Relaxed point defects in Mg2SiO4 (Imma)

Each is one defect in a periodic cell, named by the atoms that it adds and removes. Nearby atoms may have rearranged, and its site needn't be the most stable one. Unless it was free, the lattice is the bulk crystal's, which may come from another functional.

As in place of one Si atom (AsMg32O64Si15, charge -1), loosely relaxed in r2SCAN:
112
Lattice="-5.7005 0 -8.248 -5.7005 0 8.248 0 11.4393 0" pbc="T T T"
Mg -5.697 5.723 -8.204
Mg -5.702 11.395 -8.235
Mg -5.69 2.889 -8.043
O -5.705 8.533 -6.483
O -5.446 3.388 -6.209
O -5.677 11.189 -6.219
O -5.713 5.846 -6.1
As -5.86 1.352 -5.286
Si -5.654 4.516 -5.128
O -4.363 1.389 -4.189
O -7.031 4.335 -4.212
Mg -2.891 0.003 -4.145
O -4.339 4.411 -4.126
Mg -8.534 5.711 -4.135
Mg -2.85 5.736 -4.116
O -7.201 1.329 -3.999
O -7.073 7.137 -4.043
O -4.331 7.153 -4.039
O -7.086 10.007 -4.045
O -4.338 10.015 -4.045
Mg -8.556 8.564 -3.88
Mg -2.858 8.583 -3.882
Si -5.712 10.07 -3.157
Si -5.703 7.102 -3.148
O -8.57 2.885 -2.305
O -2.868 2.857 -2.34
O -5.708 8.583 -2.312
Mg -4.307 1.458 -2.09
Mg -1.443 1.457 -2.07
Mg -7.123 4.261 -2.077
Mg -4.286 4.266 -2.066
Mg -1.438 4.262 -2.068
O -5.707 5.844 -2.089
O -5.706 11.314 -2.084
Mg -7.153 1.455 -2.021
O -8.539 5.835 -2.045
O -2.857 5.832 -2.023
O -8.58 11.314 -1.995
O -2.867 11.328 -2.024
O -5.71 2.862 -1.778
O -8.537 8.567 -1.804
O -2.875 8.572 -1.804
Si -8.547 7.079 -0.977
Si -2.86 7.087 -0.969
Si -8.553 10.048 -0.963
Si -2.868 10.063 -0.978
Mg -5.707 8.574 -0.236
O -9.907 7.125 -0.079
O -7.19 7.116 -0.058
O -4.221 7.12 -0.056
O -1.5 7.125 -0.073
O -9.914 9.989 -0.077
O -7.189 10.022 -0.054
O -4.222 10.028 -0.056
O -1.506 10.007 -0.087
O -1.508 4.344 0.023
O -9.868 4.368 -0.028
Mg -5.704 5.712 -0.002
Mg -5.699 11.434 -0.002
O -9.925 1.391 0.065
O -7.188 1.387 0.062
O -4.208 1.398 0.067
O -1.478 1.392 0.056
O -7.176 4.318 0.063
O -4.217 4.313 0.069
Mg -5.703 2.858 0.238
Si -8.561 4.346 0.946
Si -8.558 1.36 0.966
Si -2.838 1.363 0.969
Si -2.843 4.349 0.962
O -8.517 2.853 1.771
O -2.834 2.859 1.793
O -5.705 8.573 1.795
O -8.549 0.091 2.009
O -2.849 0.1 2.025
O -8.56 5.602 2.015
O -2.853 5.612 2.016
Mg -9.963 9.901 2.041
Mg -1.432 9.913 2.049
O -5.707 0.103 2.107
O -5.703 5.608 2.106
Mg -9.973 7.192 2.057
Mg -7.127 7.163 2.058
Mg -4.284 7.168 2.063
Mg -1.437 7.198 2.057
Mg -7.127 9.977 2.065
Mg -4.28 9.977 2.06
O -5.7 2.855 2.329
O -8.536 8.56 2.333
O -2.871 8.567 2.334
Si -5.723 1.367 3.163
Si -5.706 4.343 3.159
Mg -2.832 2.843 3.911
Mg -8.63 2.876 3.867
O -7.095 1.405 4.052
O -4.369 1.395 4.076
O -7.071 4.316 4.06
O -4.335 4.313 4.056
O -7.065 7.125 4.179
O -4.341 7.114 4.181
O -7.078 10.038 4.184
O -4.357 10.017 4.182
Mg -2.89 11.406 4.155
Si -5.704 7.084 5.087
Si -5.717 10.066 5.091
O -5.712 8.574 5.913
O -5.708 5.829 6.139
O -5.715 11.325 6.143
Mg -4.286 1.465 6.189
Mg -4.281 4.279 6.174
O -5.713 2.862 6.438
Mg -5.708 8.56 8.008

As in place of one Si atom (AsMg32O64Si15, atomic moments summing to 0.8 μB), loosely relaxed in r2SCAN:
112
Lattice="-5.7005 0 -8.248 -5.7005 0 8.248 0 11.4393 0" pbc="T T T"
Mg -5.705 2.883 -8.048
O -5.705 8.534 -6.475
O -5.701 11.259 -6.235
O -5.696 3.143 -6.056
O -5.706 5.727 -6.132
As -5.721 1.354 -5.222
Si -5.704 4.469 -5.082
O -7.065 4.353 -4.171
O -4.346 4.356 -4.168
O -7.117 1.412 -4.125
O -4.314 1.413 -4.148
Mg -2.855 5.733 -4.119
O -7.071 7.135 -4.056
O -4.34 7.135 -4.055
O -7.073 10.038 -4.063
O -4.339 10.036 -4.062
Mg -8.555 8.576 -3.886
Mg -2.857 8.577 -3.887
Si -5.706 7.102 -3.153
Si -5.706 10.071 -3.16
O -8.56 2.867 -2.327
O -2.855 2.863 -2.332
O -5.706 8.588 -2.323
Mg -1.432 1.463 -2.068
Mg -7.13 4.266 -2.065
Mg -4.282 4.265 -2.064
Mg -1.433 4.27 -2.064
O -5.705 5.839 -2.099
O -5.706 11.334 -2.106
Mg -7.138 1.463 -2.034
Mg -4.278 1.462 -2.04
O -8.552 5.829 -2.026
O -2.859 5.828 -2.026
O -8.558 11.33 -2.019
O -2.855 11.331 -2.021
O -5.706 2.861 -1.787
O -8.54 8.573 -1.806
O -2.872 8.574 -1.806
Si -8.549 7.087 -0.971
Si -2.863 7.087 -0.971
Si -8.548 10.061 -0.976
Si -2.863 10.062 -0.977
Mg -5.706 8.576 -0.236
O -9.912 7.122 -0.072
O -7.189 7.12 -0.059
O -4.222 7.12 -0.06
O -1.5 7.122 -0.071
O -9.912 10.008 -0.083
O -7.19 10.033 -0.061
O -4.221 10.034 -0.061
O -1.5 10.01 -0.084
O -9.913 4.334 0.039
O -1.499 4.333 0.04
Mg -5.706 5.717 -0.003
Mg -0.006 5.731 0.006
Mg -5.705 11.434 0
O -9.933 1.396 0.069
O -7.195 1.399 0.063
O -4.215 1.399 0.063
O -1.478 1.396 0.069
O -7.191 4.315 0.061
O -4.22 4.314 0.062
Mg -5.705 2.863 0.239
Si -8.562 1.363 0.965
Si -2.849 1.364 0.966
Si -8.561 4.348 0.959
Si -2.851 4.349 0.96
O -8.561 2.856 1.79
O -2.848 2.856 1.791
O -5.705 8.576 1.793
O -8.565 0.103 2.021
O -2.843 0.104 2.023
O -8.559 5.604 2.02
O -2.853 5.605 2.02
Mg -9.961 9.909 2.034
Mg -1.447 9.91 2.034
O -5.705 0.107 2.105
O -5.706 5.61 2.102
Mg -9.975 7.174 2.056
Mg -7.127 7.169 2.06
Mg -4.284 7.17 2.06
Mg -1.436 7.175 2.056
Mg -7.127 9.975 2.06
Mg -4.283 9.975 2.06
O -5.706 2.861 2.329
O -8.543 8.562 2.331
O -2.867 8.563 2.331
Si -5.708 1.371 3.158
Si -5.707 4.351 3.157
Mg -8.549 2.882 3.885
Mg -2.869 2.881 3.889
O -7.073 1.405 4.06
O -4.344 1.405 4.061
O -7.07 4.322 4.062
O -4.343 4.323 4.062
Mg -2.855 5.732 4.129
Mg -8.548 11.429 4.123
Mg -2.871 11.427 4.128
O -7.068 7.123 4.182
O -4.344 7.123 4.182
O -7.07 10.033 4.18
O -4.344 10.031 4.18
Si -5.706 7.089 5.087
Si -5.707 10.065 5.086
O -5.706 8.579 5.914
O -5.706 5.83 6.141
O -5.707 11.331 6.134
Mg -4.281 1.464 6.181
Mg -4.279 4.272 6.184
O -5.707 2.863 6.439
Mg -5.706 8.562 8.003
Mg -5.705 11.4 8.219

As in place of one Si atom (AsMg64O128Si31, charge +1), relaxed in r2SCAN:
224
Lattice="11.401 0 -8.248 -11.401 0 -8.248 0 11.4393 -8.248" pbc="T T T"
O -1.366 7.128 -20.56
O 1.365 7.128 -20.56
O -4.346 10.023 -20.558
O 4.344 10.023 -20.558
O -1.36 10.064 -20.572
O 1.36 10.065 -20.573
Mg -2.899 11.412 -20.602
Mg 2.898 11.413 -20.603
Mg -2.856 8.569 -20.379
Mg 2.857 8.567 -20.379
Si -0.001 7.093 -19.658
Si 0 10.074 -19.654
O 0 8.59 -18.832
O -0.001 5.833 -18.604
O -5.703 11.329 -18.597
O 5.703 11.327 -18.599
O 0 11.351 -18.613
O -2.849 5.83 -18.515
O 2.848 5.829 -18.515
O -2.852 11.335 -18.513
O 2.853 11.335 -18.513
O -0.001 2.859 -18.311
O -2.851 8.582 -18.29
O 2.851 8.582 -18.29
Si -2.849 7.09 -17.46
Si 2.849 7.089 -17.461
Si -8.551 10.067 -17.462
Si -2.852 10.068 -17.458
Si 2.853 10.068 -17.458
Si 8.55 10.067 -17.462
Mg -5.7 8.575 -16.73
Mg 0 8.583 -16.731
Mg 5.699 8.575 -16.728
O -4.212 7.121 -16.555
O -1.484 7.126 -16.556
O 1.484 7.126 -16.556
O 4.21 7.121 -16.554
O -4.215 10.036 -16.555
O -1.485 10.042 -16.558
O 1.485 10.042 -16.559
O 4.216 10.036 -16.555
Mg -5.697 5.719 -16.494
Mg 0 5.729 -16.507
Mg 5.697 5.719 -16.493
O -7.193 10.036 -16.549
O 7.191 10.035 -16.549
Mg -5.701 11.435 -16.491
Mg 0 11.435 -16.475
Mg 5.701 11.436 -16.494
O -1.471 1.397 -16.424
O 1.471 1.397 -16.425
O -4.208 4.313 -16.43
O -1.48 4.316 -16.435
O 1.48 4.316 -16.435
O 4.208 4.313 -16.429
Mg 0 2.868 -16.318
Si -2.845 4.352 -15.529
Si 2.844 4.352 -15.529
O -2.837 2.856 -14.693
O 2.836 2.856 -14.693
O -5.7 8.576 -14.702
O 0 8.584 -14.705
O 5.699 8.577 -14.701
O -2.826 0.113 -14.459
O 2.825 0.114 -14.459
O -2.844 5.607 -14.469
O 2.844 5.607 -14.469
Mg -9.946 9.935 -14.451
Mg 9.945 9.934 -14.451
O -0.001 0.074 -14.421
O -5.701 5.611 -14.392
O 0 5.628 -14.393
O 5.7 5.61 -14.391
Mg -9.974 7.162 -14.433
Mg -7.121 7.171 -14.432
Mg -4.276 7.178 -14.433
Mg -1.429 7.192 -14.437
Mg 1.429 7.192 -14.437
Mg 4.276 7.18 -14.433
Mg 7.12 7.172 -14.432
Mg 9.973 7.162 -14.433
Mg -7.113 9.968 -14.433
Mg -4.275 9.974 -14.431
Mg -1.427 9.979 -14.43
Mg 1.427 9.98 -14.43
Mg 4.274 9.975 -14.431
Mg 7.115 9.97 -14.433
O -5.697 2.86 -14.159
O 0 2.901 -14.208
O 5.696 2.859 -14.159
O -8.544 8.57 -14.161
O -2.852 8.577 -14.164
O 2.851 8.578 -14.164
O 8.543 8.569 -14.161
Si -5.706 1.367 -13.336
As -0.001 1.379 -13.339
Si 5.706 1.367 -13.335
Si -5.709 4.354 -13.336
Si 0 4.413 -13.313
Si 5.709 4.354 -13.336
Mg -2.922 2.893 -12.606
Mg 2.921 2.893 -12.606
O -4.339 1.401 -12.427
O -1.405 1.429 -12.4
O 1.404 1.43 -12.4
O 4.339 1.401 -12.426
O -7.07 4.315 -12.431
O -4.348 4.329 -12.424
O -1.366 4.305 -12.434
O 1.366 4.306 -12.434
O 4.347 4.329 -12.423
O 7.069 4.314 -12.43
Mg -8.551 5.719 -12.371
Mg -2.858 5.731 -12.364
Mg 2.858 5.732 -12.364
Mg 8.549 5.718 -12.371
Mg -2.85 11.436 -12.373
Mg 2.849 11.436 -12.372
O -7.063 7.118 -12.309
O -4.336 7.125 -12.308
O -1.363 7.116 -12.311
O 1.363 7.117 -12.311
O 4.337 7.126 -12.309
O 7.063 7.119 -12.308
O -4.334 10.035 -12.31
O -1.366 10.031 -12.312
O 1.365 10.032 -12.313
O 4.333 10.035 -12.308
Mg -2.852 8.58 -12.135
Mg 2.851 8.58 -12.135
Si -5.7 7.087 -11.403
Si 0 7.089 -11.404
Si 5.7 7.087 -11.403
Si -5.693 10.063 -11.401
Si 0 10.064 -11.415
Si 5.692 10.065 -11.4
O -8.554 2.861 -10.575
O -2.852 2.854 -10.582
O 2.853 2.854 -10.582
O 8.553 2.859 -10.576
O -5.698 8.576 -10.572
O 0 8.576 -10.578
O 5.698 8.577 -10.573
O 0 5.821 -10.354
O 0 11.333 -10.368
Mg -9.973 1.463 -10.326
Mg -7.129 1.46 -10.309
Mg -4.289 1.46 -10.301
Mg 4.289 1.46 -10.301
Mg 7.127 1.46 -10.309
Mg 9.973 1.463 -10.327
Mg -9.975 4.266 -10.318
Mg -7.128 4.26 -10.308
Mg -4.282 4.263 -10.299
Mg -1.43 4.261 -10.299
Mg 1.43 4.261 -10.299
Mg 4.282 4.264 -10.299
Mg 7.128 4.26 -10.308
Mg 9.974 4.266 -10.318
O -5.702 5.826 -10.348
O -2.85 5.823 -10.265
O 2.85 5.824 -10.265
O 5.702 5.826 -10.348
O -2.846 11.33 -10.265
O 2.845 11.332 -10.264
Mg -1.446 1.46 -10.232
Mg 1.446 1.461 -10.233
O -5.704 2.859 -10.036
O 0 2.85 -10.038
O 5.703 2.859 -10.036
O -2.85 8.578 -10.039
O 2.85 8.577 -10.039
Si -2.852 7.086 -9.21
Si 2.852 7.086 -9.21
Mg 0 8.564 -8.49
O -4.215 7.12 -8.306
O -1.486 7.118 -8.307
O 1.485 7.118 -8.307
O 4.215 7.121 -8.306
O -1.482 10.032 -8.308
O 1.481 10.032 -8.308
Mg 0 11.421 -8.322
O -7.193 1.399 -8.181
O -4.216 1.402 -8.183
O -1.485 1.403 -8.168
O 1.485 1.403 -8.168
O 4.216 1.403 -8.184
O 7.193 1.399 -8.181
O -4.218 4.313 -8.185
O -1.488 4.31 -8.186
O 1.488 4.31 -8.186
O 4.217 4.314 -8.186
Mg 0 5.714 -8.245
Mg -5.703 2.86 -8.007
Mg 0 2.864 -7.991
Mg 5.703 2.86 -8.007
Si -8.554 1.367 -7.282
Si -2.858 1.367 -7.27
Si 2.857 1.368 -7.27
Si 8.554 1.367 -7.282
Si -2.854 4.347 -7.28
Si 2.854 4.347 -7.28
O -0.001 8.577 -6.456
O -2.854 2.858 -6.449
O 2.854 2.859 -6.449
O -2.854 0.104 -6.223
O 2.854 0.105 -6.223
O -2.852 5.608 -6.227
O 2.851 5.608 -6.227
O -5.706 0.106 -6.14
O 0 0.105 -6.138
O 5.706 0.106 -6.141
O 0 5.608 -6.143
O 0 2.859 -5.911
Si 0 1.367 -5.087
Si 0 4.349 -5.086
Mg -2.849 2.86 -4.358
Mg 2.848 2.86 -4.358
O -4.334 1.401 -4.182
O -1.367 1.402 -4.186
O 1.366 1.402 -4.186
O 4.334 1.402 -4.182
O -1.365 4.318 -4.183
O 1.365 4.318 -4.183
